Relaxed crystal structures

UAl2C2 (P-3m1), relaxed in r2SCAN:
{"group": "P-3m1", "cell": {"a": 3.413, "c": 6.357}, "sites": [["U", "1a", 0, 0, 0], ["Al", "2d", "1/3", "2/3", 0.6366], ["C", "2d", "1/3", "2/3", 0.2953]]}
